Relaxed structures: amorphous Al40.5Y36Si14.5Ti9 oxide

A learned potential made each cell by melting and quenching, and set its density. DFT then relaxed only the atoms.

A cell of the glass (Al13O50Si4Ti3Y11), relaxed in r2SCAN:
81
Lattice="10.1005 0 0 0 10.1005 0 0 0 10.1005" pbc="T T T"
Al 8.825 0.426 0.028
O 9.522 4.413 0.139
O 1.88 6.928 0.112
O 8.38 2.129 0.599
O 8.616 7.171 0.713
Ti 3.244 5.809 1.017
Ti 6.802 6.242 1.109
O 5.023 2.537 1.341
Si 8.8 3.589 1.344
Y 2.107 9.068 1.336
O 8.252 9.661 1.512
Al 3.228 2.332 1.701
O 2.776 4.155 1.687
Y 5.998 0.236 1.8
O 7.415 4.396 1.763
O 5.079 5.849 1.826
O 6.007 8.063 1.753
O 1.853 1.178 1.855
Si 8.853 8.158 2.018
O 2.999 7.078 2.388
O 0.259 8.636 2.411
O 4.049 9.502 2.713
O 9.563 3.337 2.761
Ti 4.708 7.61 2.96
O 8.057 7.306 3.123
Y 9.968 0.824 3.227
O 7.117 1.4 3.251
Y 5.932 3.333 3.348
O 3.768 2.144 3.44
Al 3.43 0.437 4.231
Y 2.844 4.054 4.308
O 4.824 4.884 4.434
O 1.585 0.687 4.519
Al 9.313 3.779 4.541
O 5.3 7.503 4.723
O 9.064 9.446 4.84
O 9.256 2.096 5.095
O 5.053 0.497 5.162
O 0.795 4.185 5.216
O 7.959 4.708 5.168
O 3.183 8.98 5.245
Y 7.405 0.76 5.307
Y 8.175 7.208 5.294
O 0.152 6.822 5.372
O 6.227 2.696 5.595
Al 4.581 6.12 5.768
Y 1.086 8.803 5.809
O 2.86 5.654 5.867
O 3.157 2.571 5.96
Al 4.742 9.016 6.174
Y 1.102 2.045 6.282
Al 1.149 5.751 6.352
Al 4.722 1.946 6.477
Al 6.872 4.042 6.57
O 6.673 8.997 6.565
O 5.985 5.594 6.876
O 4.367 7.48 7.246
O 1.349 0.18 7.375
O 4.408 0.309 7.455
O 1.563 7.276 7.58
O 8.689 7.757 7.615
O 0.246 5.032 7.745
O 5.231 2.969 7.839
O 7.901 3.538 7.944
Si 7.433 8.723 8.026
Al 5.56 6.458 8.418
O 0.415 2.333 8.473
Al 9.521 3.733 8.573
Al 3.009 7.399 8.585
O 7.973 0.015 8.673
Al 1.317 0.914 8.947
O 6.418 7.903 8.966
Si 4.132 0.278 9.051
Y 10.048 6.731 9.1
O 4.029 6.083 9.349
O 2.96 1.331 9.523
O 3.428 8.938 9.468
Y 6.238 2.97 9.582
O 6.515 5.429 9.655
O 5.507 0.619 9.814
O 0.388 9.986 10.022

A cell of the glass (Al13O50Si5Ti2Y11), relaxed in r2SCAN:
81
Lattice="10.1252 0 0 0 10.1252 0 0 0 10.1252" pbc="T T T"
Y 9.977 3.374 0.166
O 10.043 5.649 0.525
Al 4.458 7.599 0.46
O 9.897 9.171 0.81
O 2.793 7.299 0.965
O 3.004 0.959 1.071
Y 6.838 1.542 1.339
O 4.959 9.183 1.291
Al 2.545 2.641 1.418
O 6.365 3.929 1.403
O 5.564 6.792 1.606
O 8.69 2.547 1.725
Si 3.891 0.044 2.079
Al 9.59 6.178 2.094
O 0.999 3.005 2.202
O 3.524 3.732 2.302
O 8.272 7.369 2.381
Ti 6.53 8.195 2.455
Al 9.332 8.931 2.454
O 7.574 9.787 2.466
O 0.596 7.439 2.729
Al 2.394 7.499 2.685
O 4.963 1.065 2.808
Y 5.159 4.974 2.929
O 2.938 9.201 3.015
Al 9.306 3.183 3.273
O 9.624 4.983 3.37
O 3.232 6.349 3.765
O 9.751 9.879 3.864
Y 2.148 3.657 4.095
O 6.117 8.277 4.142
O 7.692 3.062 4.2
O 2.815 1.524 4.389
Al 4.555 1.715 4.434
O 0.165 2.696 4.748
O 4.419 3.494 4.709
O 6.574 5.428 4.734
Y 1.53 9.938 4.86
Y 7.626 10.046 4.933
Y 9.89 6.5 5.126
O 1.506 7.781 5.312
Si 7.273 4.093 5.379
O 5.755 1.043 5.456
Al 2.902 6.697 5.561
O 8.605 8.082 5.724
O 1.644 5.216 5.799
O 8.594 4.603 6.237
Y 5.885 7.234 6.157
O 4.258 5.742 6.288
Al 4.603 4.04 6.377
O 3.811 8.221 6.414
Ti 9.935 2.264 6.504
O 8.401 1.38 6.594
O 6.296 3.567 6.617
O 1.117 1.026 6.702
O 6.805 9.25 7.032
Al 8.212 8.274 7.44
Al 1.137 5 7.47
O 3.536 3.283 7.555
Y 6.29 1.193 7.652
O 9.957 6.173 7.75
O 7.354 6.745 7.755
O 0.358 3.472 7.885
Al 8.354 5.34 7.885
Si 3.749 8.835 7.942
O 4.232 0.278 7.979
O 9.436 8.872 8.529
O 2.233 8.974 8.54
Y 2.308 1.277 8.554
O 2.267 5.635 8.631
O 4.651 7.874 8.889
Al 3.388 4.331 8.996
O 7.757 4.339 9.227
O 0.218 1.198 9.478
O 5.959 2.414 9.537
O 4.978 4.88 9.462
Y 1 7.364 9.52
O 7.8 0.466 9.738
Si 9.324 10.066 9.672
O 2.323 3.194 9.9
Si 6.26 3.982 9.902

A cell of the glass (Al12O50Si4Ti3Y12), relaxed in r2SCAN:
81
Lattice="10.1375 0 0 0 10.1375 0 0 0 10.1375" pbc="T T T"
O 4.38 7.197 0.171
O 0.977 2.696 0.312
Y 0.536 9.651 0.293
O 8.863 1.069 0.435
O 2.617 5.469 0.549
O 7.001 6.044 0.574
O 1.795 7.885 0.602
Al 7.266 7.848 0.664
O 5.641 1.214 1.148
Al 4.488 2.535 1.129
Si 3.048 7.005 1.081
O 9.032 7.973 1.056
O 5.193 4.117 1.302
O 0.065 5.569 1.263
O 3.122 2.075 2.124
Y 1.658 4.044 2.074
Si 9.589 6.8 2.114
O 6.513 8.601 2.11
Y 6.902 4.665 2.475
O 0.787 0.155 2.621
O 3.37 7.139 2.625
Y 8.834 1.316 2.692
O 8.287 6.37 3.01
O 10.068 3.073 3.102
O 0.521 7.416 3.126
Al 2.308 0.94 3.193
Y 5.528 0.447 3.274
O 7.062 2.465 3.401
O 5.828 6.229 3.632
O 3.507 9.843 3.564
O 3.19 4.54 3.716
Ti 7.006 7.882 3.72
O 8.605 9.32 3.684
Al 4.069 6.045 3.773
Al 0.198 8.963 3.805
O 1.942 1.942 4.567
O 5.994 8.952 4.657
Al 0.392 2.701 4.754
Al 3.121 8.648 4.816
O 1.41 9.047 5.077
O 3.442 6.927 5.201
O 5.076 1.637 5.269
O 9.212 1.686 5.307
Y 7.002 2.8 5.653
Y 3.312 3.489 5.688
O 0.856 4.056 5.733
O 5.525 4.438 5.851
O 8.397 4.401 6.243
O 7.445 6.994 6.423
O 3.692 9.292 6.4
Al 4.368 0.737 6.55
O 9.218 9.258 6.567
Si 9.892 4.732 6.725
Al 8.979 0.839 6.843
Al 6.315 5.686 6.827
O 0.065 6.362 6.794
Al 3.358 6.456 6.898
O 2.968 1.717 7.083
Ti 8.881 7.59 7.324
Y 1.426 9.453 7.279
O 7.489 1.492 7.441
O 3.102 4.834 7.463
O 4.992 6.692 7.559
O 2.458 7.51 7.952
O 0.04 1.212 8.12
O 0.084 4.174 8.248
O 4.933 0.631 8.265
O 6.54 4.799 8.411
Y 4.483 8.563 8.649
O 0.028 8.386 8.705
Al 3.327 1.453 8.773
O 8.672 6.29 8.851
O 2.467 0.011 9.247
Y 0.843 6.346 9.262
Ti 9.789 2.646 9.388
Y 4.449 4.998 9.391
O 6.728 8.808 9.429
Y 6.872 0.837 9.488
Si 7.701 5.167 9.495
O 3.872 2.818 9.644
O 8.256 3.753 10.091

A cell of the glass (Al12O49Si5Ti3Y10), relaxed in r2SCAN:
79
Lattice="10.0256 0 0 0 10.0256 0 0 0 10.0256" pbc="T T T"
O 3.924 7.727 0.342
O 3.36 0.095 0.501
O 4.203 2.683 0.471
O 1.202 1.985 0.687
Al 2.339 8.591 0.675
O 9.656 9.401 0.728
O 5.906 5.304 0.794
Al 2.857 1.699 1.091
O 7.422 2.758 1.076
O 1.292 7.153 1.075
Al 9.625 7.699 1.065
O 6.128 9.894 1.146
Y 8.088 5.018 1.197
O 0.31 4.521 1.407
Ti 1.9 5.392 1.542
Y 9.187 1.36 1.576
Y 5.34 3.559 2.273
O 8.836 6.822 2.356
O 3.457 4.707 2.492
Si 6.335 0.189 2.715
O 2.335 8.969 2.69
O 2.69 1.828 2.842
O 7.884 0.242 3.161
O 5.418 1.453 3.152
O 7.483 4.201 3.355
O 9.707 2.302 3.645
O 2.195 6.457 3.561
O 5.598 8.992 3.592
Al 1.419 2.445 3.882
Si 1.881 7.998 3.943
Al 9.161 6.878 4.055
Y 3.589 0.328 4.156
Al 3.23 5.061 4.314
O 0.29 8.201 4.331
O 1.858 3.969 4.486
Ti 8.474 3.595 4.684
O 7.802 7.79 4.713
O 4.873 3.99 4.802
O 9.654 5.338 4.754
Si 6.234 8.144 4.861
O 5.237 6.959 5.151
O 1.835 1.371 5.257
O 2.706 8.519 5.269
Y 8.556 0.029 5.366
O 7.375 2.043 5.404
Al 5.654 2.596 5.712
O 4.628 1.181 5.947
Al 1.017 4.818 5.863
O 2.726 5.594 6.075
O 6.446 9.271 6.054
O 7.731 4.471 6.204
O 0.149 3.133 6.28
Y 5.744 5.435 6.538
Si 1.1 1.833 6.643
O 0.183 0.539 7.036
Al 5.212 10.022 7.078
O 5.592 3.293 7.408
O 0.385 5.502 7.42
Y 2.625 7.501 7.385
Al 8.685 5.224 7.498
O 7.511 6.566 7.565
O 2.047 2.46 7.834
O 4.192 8.89 7.894
O 8.51 8.964 8.16
O 4.489 5.847 8.333
O 5.821 0.625 8.603
Y 3.771 3.683 8.633
Si 7.756 7.674 8.732
Al 9.932 9.849 8.865
Y 7.189 2.375 8.999
O 8.46 4.25 8.972
O 1.457 8.81 8.986
O 9.146 1.489 9.248
Y 0.533 3.505 9.305
O 6.269 7.86 9.409
O 8.672 6.9 9.835
Ti 4.968 9.415 9.786
O 2.342 4.819 9.887
Al 5.109 6.519 9.85

A cell of the glass (Al13O50Si4Ti3Y11), relaxed in r2SCAN:
81
Lattice="10.1005 0 0 0 10.1005 0 0 0 10.1005" pbc="T T T"
O 8.071 1.608 0.126
O 3.247 2.38 0.148
O 5.735 3.291 0.407
O 4.621 5.486 0.543
Al 1.704 1.532 0.643
Y 5.369 8.484 0.8
Al 6.433 4.957 0.921
O 8.994 7.138 1.24
O 1.907 4.631 1.269
Y 1.265 8.468 1.444
Al 8.224 0.56 1.569
O 9.961 0.235 1.793
O 7.857 4.226 1.837
O 3.457 7.961 1.815
Y 4.53 1.782 1.927
O 6.309 6.56 2.007
O 2.254 1.53 2.308
O 7.457 9.17 2.335
Y 10.006 5.063 2.448
Y 3.394 5.784 2.448
O 1.228 6.759 2.727
O 7.239 1.574 2.753
Ti 7.647 7.388 2.849
O 4.883 9.851 2.771
O 4.509 3.777 3.066
Al 7.797 3.172 3.277
Al 3.661 8.762 3.517
O 1.886 9.108 3.657
Y 0.743 0.949 3.807
O 9.534 3.184 3.819
O 8.658 6.149 3.836
O 3.663 7.077 4.264
Y 6.561 0.018 4.36
O 6.703 3.689 4.535
Si 5.097 3.495 4.578
O 1.15 5.045 4.56
O 6.904 7.771 4.621
O 8.797 0.309 4.852
O 4.801 1.885 4.906
Y 1.415 7.246 4.91
O 4.476 9.292 5.29
O 2.061 0.978 5.541
Al 8.216 6.576 5.515
Ti 0.235 3.932 5.632
O 4.387 4.551 5.585
Al 3.759 0.727 5.829
O 9.507 7.718 5.832
Y 5.063 6.984 5.939
Si 8.721 0.851 6.382
O 9.656 2.204 6.427
O 9.208 5.108 6.489
O 1.797 3.537 6.624
O 7.156 0.949 6.778
O 6.99 6.179 6.776
Al 3.3 4.456 7.062
O 3.35 6.262 7.161
O 1.554 8.215 7.311
Al 9.918 8.299 7.414
O 9.592 10.039 7.459
O 3.696 0.881 7.596
Y 1.362 1.448 7.594
Al 8.022 5.263 7.941
O 4.652 3.627 8.044
Al 2.661 7.367 8.365
O 7.957 3.556 8.46
O 9.143 7.149 8.538
Y 6.377 1.942 8.72
O 2.412 4.546 8.825
O 4.01 8.345 8.94
Al 3.71 10.079 9.087
O 0.547 2.219 9.61
O 7.33 5.824 9.631
Al 9.09 3.032 9.72
Ti 4.069 3.926 9.734
O 1.648 6.781 9.757
O 7.268 8.51 9.818
O 2.1 0.016 9.855
Si 1.381 5.152 9.916
Si 8.205 7.234 9.883
O 9.915 4.697 9.958
O 5.109 0.468 10.069

A cell of the glass (Al12O50Si4Ti3Y12), relaxed in r2SCAN:
81
Lattice="10.1375 0 0 0 10.1375 0 0 0 10.1375" pbc="T T T"
Ti 5.017 0.435 0.194
O 5.348 6.907 0.255
O 6.841 9.967 0.273
O 8.216 7.196 0.371
O 3.148 3.217 0.503
Y 7.746 2.073 0.552
O 5.523 2.104 0.826
Y 6.858 5.394 0.776
Y 1.264 2.315 1.212
Al 7.661 8.67 1.205
Si 0.691 9.554 1.344
Y 0.814 6.219 1.385
O 1.701 8.298 1.432
Al 3.984 6.149 1.476
O 4.119 0.24 1.725
O 9.309 9.188 1.696
O 4.991 4.73 1.929
Al 4.361 2.994 2.012
O 9.124 1.663 2.133
O 7.786 3.845 2.058
O 1.448 0.361 2.434
O 0.497 4.076 2.417
O 4.051 7.651 2.436
Al 3.084 9.141 2.422
O 2.592 5.612 2.576
O 6.926 8.924 2.874
O 2.777 2.741 3.032
Al 9.21 3.2 3.172
O 6.873 6.325 3.165
O 5.435 2.467 3.406
O 0.302 6.857 3.427
Al 1.966 4.234 3.522
Y 8.927 0.148 3.85
Si 7.003 7.684 4.002
Y 6.421 4.306 4.054
O 3.336 9.52 4.151
Y 5.268 0.573 4.332
O 10.116 2.014 4.374
Y 3.596 6.902 4.423
O 8.612 4.138 4.622
Y 1.831 1.008 4.787
O 8.355 8.012 4.821
O 4.242 4.875 4.91
O 0.455 9.376 4.92
Ti 0.202 7.535 5.022
O 5.704 7.73 5.089
O 7.281 0.655 5.172
O 1.435 4.451 5.154
Al 9.918 4.464 5.753
O 1.967 7.203 5.764
O 3.863 1.92 5.861
Al 4.272 3.675 6.196
O 6.053 3.734 6.435
O 9.799 6.185 6.451
O 5.104 9.825 6.738
Al 5.505 8.093 6.856
O 2.122 0.306 7.147
Y 7.401 0.255 7.264
Al 3.817 0.777 7.26
O 0.007 3.692 7.331
Y 1.954 5.902 7.542
O 7.027 8.134 7.649
O 3.393 4.067 7.709
O 4.29 7.118 7.747
O 9.346 9.559 7.854
Al 6.794 3.669 8.008
Y 8.887 7.223 8.291
Ti 0.933 9.611 8.302
O 7.408 2.075 8.416
O 1.057 7.865 8.47
O 8.11 4.778 8.662
O 4.306 1.544 8.754
Si 9.656 4.135 8.793
Al 4.121 3.311 9.182
O 5.689 4.138 9.289
O 0.365 5.452 9.296
Si 4.188 7.443 9.376
O 4.083 9.057 9.466
O 9.752 2.983 9.905
O 3.004 6.448 10.017
O 0.867 0.236 10.07
